Relaxed structures from a DFT study of As on Al's site in InAl7N8 (Cm)

They can include metastable forms and reference structures, such as a clean host or a free molecule. Learned potentials proposed many of the starting structures, and made any amorphous part.

A periodic cell (Al27AsIn4N32, charge -3, net moment 1 μB), relaxed in HSE06:
64
Lattice="-5.0701 6.3149 5.4776 5.0701 6.3149 -5.4776 -5.1002 6.3149 -5.4806" pbc="T T T"
Al -0.065 11.07 -8.156
N -0.717 9.451 -7.429
As -2.887 12.04 -7.449
Al -2.608 9.406 -7.327
Al -2.63 15.778 -7.3
In -5.11 6.327 -5.46
N -3.01 6.311 -5.461
N 1.928 6.296 -5.456
N -3.169 9.463 -5.459
In 0.021 9.489 -5.475
N 2.117 9.505 -5.465
Al -0.022 6.315 -5.437
Al -5.116 9.485 -5.424
Al -5.105 15.771 -5.434
N -3.161 15.796 -5.437
N -3.016 12.692 -5.107
Al -2.542 7.898 -4.552
N -0.682 7.791 -4.516
Al 2.518 7.909 -4.484
N -5.721 10.956 -4.455
Al -2.538 11.07 -4.501
N -5.721 14.304 -4.464
N -5.745 17.249 -4.464
N -5.764 8.01 -4.442
N -0.644 11.158 -4.436
Al -2.522 14.257 -4.439
N 1.659 4.145 -3.134
N 1.744 8.153 -2.853
N -3.162 8.004 -2.809
N -3.189 4.648 -2.748
Al -0.076 4.779 -2.703
Al -5.064 7.939 -2.703
Al -0.072 7.875 -2.732
Al -5.078 11.029 -2.717
N -3.174 11.021 -2.672
Al 0.016 11.067 -2.699
Al -5.073 14.22 -2.728
N -3.175 14.262 -2.628
N -0.934 6.358 -1.974
N -5.796 9.482 -1.924
Al -2.474 9.458 -1.875
N -0.703 12.639 -1.945
N -0.608 3.149 -1.76
Al -2.5 3.183 -1.794
Al -2.894 6.338 -1.804
N -0.585 9.505 -1.796
Al -7.564 12.599 -1.795
N -5.642 12.623 -1.807
Al -2.597 12.635 -1.837
N -5.016 6.367 -1.74
In 0.059 6.306 -0.115
N -2.929 9.373 -0.101
In -5.022 9.504 0.033
Al -5.043 6.34 0.106
N -3.096 6.303 0.162
Al -2.511 10.959 0.85
Al -2.495 4.736 1.003
Al -2.492 7.879 0.987
Al -7.635 11.054 0.965
N -5.782 11.188 0.985
N -5.696 7.834 1.06
N -3.146 4.774 2.81
N -3.139 7.781 2.811
Al -5.044 7.907 2.794

A periodic cell (Al27AsIn4N32, charge +2), relaxed in DD-RSH-CAM:
64
Lattice="-5.0701 6.3149 5.4776 5.0701 6.3149 -5.4776 -5.1002 6.3149 -5.4806" pbc="T T T"
Al -0.026 10.985 -8.234
N -0.735 9.471 -7.433
Al -2.604 9.434 -7.273
As -2.519 12.631 -7.3
N -0.691 12.63 -7.302
Al -2.604 15.827 -7.274
N -2.99 12.63 -5.561
N -2.972 6.316 -5.478
N 1.916 6.315 -5.456
N -3.168 9.47 -5.451
In -0.001 9.468 -5.481
N 2.103 9.459 -5.461
N -3.168 15.791 -5.451
Al -0.046 6.316 -5.446
Al -5.125 9.472 -5.446
Al -0.018 12.63 -5.382
Al -5.125 15.788 -5.446
Al 2.56 7.878 -4.577
N -0.662 7.786 -4.461
Al -2.545 7.88 -4.523
N -5.754 7.996 -4.476
N -5.752 10.936 -4.467
Al -2.54 11.01 -4.516
N -0.679 11.158 -4.474
N -5.752 14.324 -4.467
Al -2.54 14.25 -4.516
N -5.754 17.265 -4.476
Al -5.096 7.96 -2.756
N -3.201 4.726 -2.708
Al -0.077 4.763 -2.716
N 1.925 4.835 -2.664
N 1.924 7.797 -2.664
N -3.202 7.905 -2.707
Al -0.077 7.869 -2.716
Al -5.106 11.04 -2.724
N -3.187 11.037 -2.731
Al -0.026 11.069 -2.723
Al -5.106 14.22 -2.724
N -3.187 14.223 -2.73
N -5.806 9.474 -1.956
N -0.716 12.63 -1.962
N -0.728 6.316 -1.948
Al -2.506 3.156 -1.822
N -0.577 3.167 -1.821
Al -2.617 6.315 -1.823
Al -2.506 9.475 -1.821
N -0.578 9.464 -1.82
Al -7.586 12.63 -1.832
N -5.669 12.63 -1.821
Al -2.603 12.63 -1.84
N -3.164 6.316 0.026
In -0.059 6.316 0.008
In -5.071 9.478 -0.004
N -2.967 9.486 0.017
In -10.142 12.63 -0.022
Al -2.51 11.068 0.901
Al -2.534 4.722 0.958
N -5.75 7.788 1.003
Al -2.535 7.908 0.959
Al -7.615 11.065 0.954
N -5.731 11.161 1.017
N -3.177 4.738 2.761
Al -5.096 7.877 2.754
N -3.177 7.894 2.762

A periodic cell (Al27AsIn4N32, charge +1, net moment 1 μB), relaxed in DD-RSH-CAM:
64
Lattice="-5.0701 6.3149 5.4776 5.0701 6.3149 -5.4776 -5.1002 6.3149 -5.4806" pbc="T T T"
Al -0.008 10.996 -8.204
N -0.737 9.467 -7.426
As -2.476 12.63 -7.38
Al -2.623 9.413 -7.287
Al -2.625 15.851 -7.288
N -0.518 12.629 -7.237
N -2.963 12.631 -5.58
In -5.097 6.316 -5.477
N -2.991 6.316 -5.47
In -0.003 9.474 -5.474
N 2.101 9.476 -5.475
Al -0.049 6.316 -5.432
N 1.912 6.317 -5.437
Al -5.131 9.465 -5.435
N -3.173 9.464 -5.449
Al -5.131 15.798 -5.436
N -3.173 15.797 -5.45
N -0.682 7.79 -4.469
Al -2.555 7.883 -4.521
Al 2.535 7.909 -4.538
N -5.743 10.944 -4.469
Al -2.536 11.024 -4.531
N -0.671 11.162 -4.46
Al -2.535 14.238 -4.531
N -5.742 14.318 -4.469
N -5.762 7.997 -4.448
N -5.761 17.265 -4.448
N 1.835 4.647 -2.717
N -3.182 4.718 -2.709
Al -0.087 4.729 -2.719
Al -5.079 7.95 -2.726
N -3.183 7.914 -2.707
Al -0.088 7.905 -2.721
N 1.83 7.991 -2.721
Al -5.11 11.041 -2.722
N -3.194 11.047 -2.737
Al -0.029 11.074 -2.71
Al -5.109 14.221 -2.722
N -3.193 14.214 -2.737
N -0.718 6.317 -1.963
N -5.809 9.479 -1.949
N -0.725 12.631 -1.945
Al -2.513 3.146 -1.826
N -0.605 3.143 -1.8
Al -2.615 6.316 -1.819
Al -2.515 9.487 -1.824
N -0.607 9.489 -1.8
Al -7.592 12.631 -1.823
N -5.669 12.631 -1.811
Al -2.61 12.631 -1.827
N -3.126 6.316 0.043
In -0.025 6.316 -0.014
In -5.075 9.474 0.002
N -2.97 9.472 0.005
Al -5.053 6.315 0.104
Al -2.534 11.039 0.939
Al -2.526 4.729 0.963
N -5.74 7.784 1.017
Al -2.525 7.903 0.964
Al -7.624 11.063 0.955
N -5.751 11.158 1.01
N -3.18 4.772 2.765
Al -5.098 7.873 2.767
N -3.179 7.861 2.766

A periodic cell (Al27AsIn4N32), relaxed in DD-RSH-CAM:
64
Lattice="-5.0701 6.3149 5.4776 5.0701 6.3149 -5.4776 -5.1002 6.3149 -5.4806" pbc="T T T"
Al 0.074 11.03 -8.203
N -0.745 9.504 -7.448
As -2.557 12.63 -7.416
Al -2.64 9.479 -7.306
Al -2.64 15.782 -7.306
N -3.079 12.63 -5.571
In -5.1 6.316 -5.476
Al -0.042 6.315 -5.464
N 1.916 6.315 -5.462
N -3.173 9.486 -5.479
In -0.007 9.499 -5.498
N 2.101 9.468 -5.471
N -3.174 15.773 -5.479
Al -5.125 9.452 -5.438
Al -5.125 15.809 -5.438
Al -2.532 7.908 -4.564
Al -2.558 11.053 -4.555
Al -2.557 14.207 -4.555
N -0.668 7.794 -4.522
Al 2.525 7.89 -4.541
N -5.725 10.918 -4.468
N -0.676 11.182 -4.48
N -5.725 14.342 -4.468
N -5.766 7.986 -4.438
N -5.766 17.274 -4.438
N -3.096 4.606 -2.786
N -3.096 8.024 -2.786
Al -0.181 4.757 -2.734
N 1.741 4.752 -2.729
Al -4.996 7.916 -2.725
Al -0.181 7.874 -2.734
N 1.741 7.879 -2.728
Al -5.104 11.023 -2.73
N -3.189 11.062 -2.738
Al -0.025 11.075 -2.729
Al -5.104 14.237 -2.73
N -3.189 14.198 -2.738
N -0.852 6.315 -1.98
N -5.815 9.441 -1.97
N -0.712 12.63 -1.953
Al -2.491 3.118 -1.837
N -0.592 3.127 -1.807
N -4.869 6.315 -1.769
Al -2.857 6.315 -1.823
Al -2.491 9.512 -1.837
N -0.592 9.504 -1.807
Al -7.597 12.63 -1.834
N -5.677 12.63 -1.838
Al -2.602 12.63 -1.842
In -0.128 6.315 -0.046
In -5.077 9.446 -0.02
N -2.969 9.477 0.007
N -8.064 12.63 -0.005
Al -4.956 6.315 0.081
N -3.028 6.315 0.167
Al -7.602 11.038 0.913
Al -2.545 11.055 0.937
Al -2.494 4.713 0.983
N -5.746 7.763 0.999
Al -2.494 7.917 0.983
N -5.738 11.151 0.956
Al -5.095 7.871 2.749
N -3.176 4.734 2.772
N -3.175 7.896 2.772

A periodic cell (Al27AsIn4N32, charge -1, net moment 1 μB), relaxed in DD-RSH-CAM:
64
Lattice="-5.0701 6.3149 5.4776 5.0701 6.3149 -5.4776 -5.1002 6.3149 -5.4806" pbc="T T T"
Al 0.064 11.034 -8.214
As -2.504 12.63 -7.729
N -0.75 9.511 -7.452
Al -2.647 9.49 -7.311
Al -2.647 15.77 -7.311
Al -0.044 6.315 -5.47
In 5.06 6.315 -5.475
N -3.169 9.494 -5.472
In -0.001 9.492 -5.5
N 2.107 9.486 -5.475
N -3.169 15.767 -5.472
Al -5.115 9.482 -5.444
Al -5.115 15.778 -5.444
N -3.069 12.63 -5.248
Al -2.545 7.908 -4.569
Al 2.541 7.891 -4.558
N -0.687 7.789 -4.529
N -5.742 8.013 -4.466
N -5.741 10.93 -4.465
Al -2.554 11.065 -4.497
N -0.658 11.159 -4.456
Al -2.554 14.195 -4.497
N -5.741 14.33 -4.466
N -5.742 17.247 -4.466
N -3.105 4.629 -2.78
N 1.725 4.675 -2.82
N -3.105 8.002 -2.78
N 1.725 7.955 -2.82
Al -0.169 4.754 -2.746
Al -5.006 7.911 -2.736
Al -0.169 7.876 -2.747
Al -5.105 11.02 -2.732
N -3.195 11.021 -2.678
Al -0.017 11.069 -2.717
Al -5.105 14.24 -2.732
N -3.195 14.239 -2.678
N -0.825 6.315 -1.967
N -5.82 9.434 -1.975
N -0.721 12.63 -1.957
Al -2.491 3.14 -1.819
N -0.593 3.138 -1.807
N -4.941 6.315 -1.765
Al -2.846 6.315 -1.81
Al -2.492 9.491 -1.819
N -0.593 9.492 -1.807
Al -7.597 12.63 -1.83
N -5.68 12.63 -1.838
Al -2.618 12.63 -1.849
In -0.015 6.315 -0.044
In -5.072 9.453 -0.022
N -2.963 9.46 0.002
N -8.075 12.63 -0.006
N -3.165 12.63 -0.006
Al -5.006 6.315 0.086
N -3.061 6.315 0.154
Al -7.616 11.037 0.909
Al -2.529 11.054 0.92
N -5.757 11.156 0.949
Al -2.5 4.726 0.982
N -5.728 7.786 1.022
Al -2.5 7.905 0.982
N -3.171 4.743 2.785
Al -5.088 7.876 2.76
N -3.172 7.887 2.785

A periodic cell (Al27AsIn4N32, charge -2), relaxed in DD-RSH-CAM:
64
Lattice="-5.0701 6.3149 5.4776 5.0701 6.3149 -5.4776 -5.1002 6.3149 -5.4806" pbc="T T T"
Al 0.013 11.016 -8.198
Al -2.675 9.45 -7.363
N -0.753 9.475 -7.448
Al -2.588 15.717 -7.279
As -2.328 13.107 -7.143
Al -0.053 6.299 -5.461
In 5.028 6.31 -5.456
N -3.191 9.476 -5.481
In -0.021 9.483 -5.498
N 2.084 9.471 -5.474
N -3.212 15.797 -5.453
Al -5.146 9.448 -5.427
N -3.1 12.648 -5.381
Al -2.568 7.896 -4.579
Al -2.567 11.057 -4.552
Al -2.539 14.224 -4.554
N -0.715 7.779 -4.542
Al 2.479 7.884 -4.519
N -5.742 10.922 -4.465
N -0.672 11.173 -4.469
N -5.743 14.318 -4.473
N -5.796 7.986 -4.406
N -5.783 17.25 -4.446
N 1.633 4.329 -2.969
N -3.139 4.604 -2.773
Al -0.112 4.685 -2.775
Al -0.166 7.868 -2.766
N -3.122 7.984 -2.795
N 1.673 8.053 -2.829
Al -5.028 7.934 -2.681
Al -0.007 11.05 -2.715
Al -5.083 11.055 -2.737
N -3.179 11.055 -2.738
Al -5.106 14.229 -2.736
N -3.195 14.208 -2.716
N -0.825 6.28 -2.013
N -5.746 9.519 -1.965
N -0.716 12.614 -1.95
Al -2.505 9.487 -1.863
Al -2.515 3.116 -1.824
N -0.642 3.091 -1.763
N -4.921 6.29 -1.756
Al -2.844 6.288 -1.832
N -0.62 9.489 -1.816
Al -7.597 12.588 -1.819
N -5.672 12.635 -1.832
Al -2.605 12.627 -1.84
In -0.1 6.297 -0.075
N -2.949 9.417 -0.065
In -5.052 9.462 0.009
Al -0.048 9.477 0.034
N -8.106 12.624 0.001
N -3.169 12.611 0.013
Al -4.959 6.32 0.104
N -3.037 6.291 0.149
Al -7.649 11.038 0.923
N -5.808 11.157 0.936
Al -2.51 4.697 1.005
N -5.715 7.775 1.041
Al -2.514 7.9 0.987
Al -2.58 10.989 0.968
N -3.163 4.723 2.798
N -3.162 7.79 2.79
Al -5.069 7.873 2.78

A periodic cell (Al27AsIn4N32, charge -3, net moment 1 μB), relaxed in DD-RSH-CAM:
64
Lattice="-5.0701 6.3149 5.4776 5.0701 6.3149 -5.4776 -5.1002 6.3149 -5.4806" pbc="T T T"
In -0.044 12.641 -10.937
Al -0.054 11.068 -8.158
N -0.716 9.452 -7.432
As -2.892 12.038 -7.444
Al -2.607 9.404 -7.329
Al -2.632 15.781 -7.306
N -3.009 6.312 -5.461
N 1.927 6.296 -5.455
N -3.167 9.462 -5.459
In 0.018 9.488 -5.474
N 2.118 9.509 -5.47
Al -0.026 6.315 -5.437
Al -5.117 9.485 -5.425
Al -5.106 15.771 -5.433
N -3.16 15.793 -5.439
N -3.025 12.689 -5.089
N -0.685 7.788 -4.516
Al -2.543 7.897 -4.55
Al 2.519 7.917 -4.486
N -5.723 10.952 -4.454
Al -2.536 11.074 -4.494
N -5.722 14.307 -4.462
N -5.746 17.247 -4.461
N -5.763 8.012 -4.441
N -0.642 11.161 -4.435
Al -2.522 14.25 -4.436
N 1.663 4.162 -3.125
N 1.735 8.169 -2.866
N -3.181 4.646 -2.752
N -3.16 8.007 -2.807
Al -0.081 4.776 -2.707
Al -5.059 7.936 -2.703
Al -0.075 7.878 -2.735
Al -5.08 11.027 -2.718
N -3.175 11.019 -2.668
Al 0.014 11.067 -2.699
Al -5.073 14.222 -2.729
N -3.175 14.261 -2.626
N -0.931 6.358 -1.977
N -5.797 9.479 -1.928
Al -2.477 9.458 -1.868
N -0.705 12.637 -1.946
N -0.607 3.146 -1.763
Al -2.498 3.181 -1.795
Al -2.89 6.337 -1.808
N -0.589 9.506 -1.795
Al -7.568 12.603 -1.796
N -5.646 12.623 -1.809
Al -2.598 12.635 -1.835
N -4.999 6.364 -1.742
In 0.055 6.305 -0.111
N -2.93 9.376 -0.096
In -5.028 9.5 0.03
Al -5.035 6.338 0.103
N -3.09 6.304 0.162
Al -2.511 10.957 0.852
Al -2.494 4.736 1.002
Al -2.49 7.88 0.986
Al -7.632 11.053 0.961
N -5.781 11.187 0.984
N -5.695 7.827 1.06
N -3.147 4.778 2.81
N -3.14 7.784 2.81
Al -5.047 7.902 2.793

A periodic cell (Al27AsIn4N32, charge -4), relaxed in DD-RSH-CAM:
64
Lattice="-5.0701 6.3149 5.4776 5.0701 6.3149 -5.4776 -5.1002 6.3149 -5.4806" pbc="T T T"
Al -0.107 11.068 -8.142
As -2.842 11.882 -7.545
N -0.701 9.42 -7.425
Al -2.614 9.451 -7.305
Al -2.631 15.808 -7.305
N -3.021 6.306 -5.45
In 5.045 6.327 -5.452
In 0.026 9.482 -5.466
N 2.124 9.514 -5.469
Al -0.025 6.316 -5.433
N -3.183 9.42 -5.419
Al -5.12 9.48 -5.412
Al -5.114 15.766 -5.438
N -3.164 15.805 -5.434
N -3.008 12.716 -5.091
N -0.693 7.784 -4.514
Al -2.55 7.882 -4.535
Al 2.507 7.909 -4.458
N -5.721 10.959 -4.453
Al -2.54 11.077 -4.549
N -5.716 14.296 -4.467
N -5.742 17.237 -4.469
N -5.773 8.009 -4.427
N -0.64 11.159 -4.436
Al -2.514 14.267 -4.435
N 1.589 4.001 -3.234
N 1.703 8.28 -2.892
N -3.165 7.988 -2.793
N -3.196 4.657 -2.738
Al -0.058 4.776 -2.712
Al -5.069 7.935 -2.688
Al -0.058 7.891 -2.738
Al -5.073 11.027 -2.719
N -3.171 11.021 -2.691
Al 0.022 11.069 -2.7
Al -5.066 14.212 -2.732
N -3.168 14.27 -2.626
N -0.915 6.362 -1.974
N -5.789 9.488 -1.914
Al -2.474 9.461 -1.888
Al -2.594 12.636 -1.853
N -0.699 12.646 -1.949
Al -2.501 3.188 -1.788
Al -2.887 6.338 -1.792
N -0.595 9.517 -1.798
Al -7.56 12.611 -1.78
N -5.638 12.616 -1.804
N -0.614 3.149 -1.748
N -5.03 6.367 -1.728
In 0.096 6.302 -0.129
N -2.907 9.371 -0.127
N -3.149 12.618 0.002
Al -5.047 6.346 0.111
In -4.996 9.519 0.054
N -3.097 6.312 0.168
Al -2.517 10.973 0.869
Al -2.494 4.742 1.008
Al -2.488 7.896 0.999
Al -7.646 11.056 0.973
N -5.801 11.198 0.985
N -5.686 7.843 1.069
N -3.14 4.809 2.817
N -3.125 7.776 2.834
Al -5.022 7.924 2.799
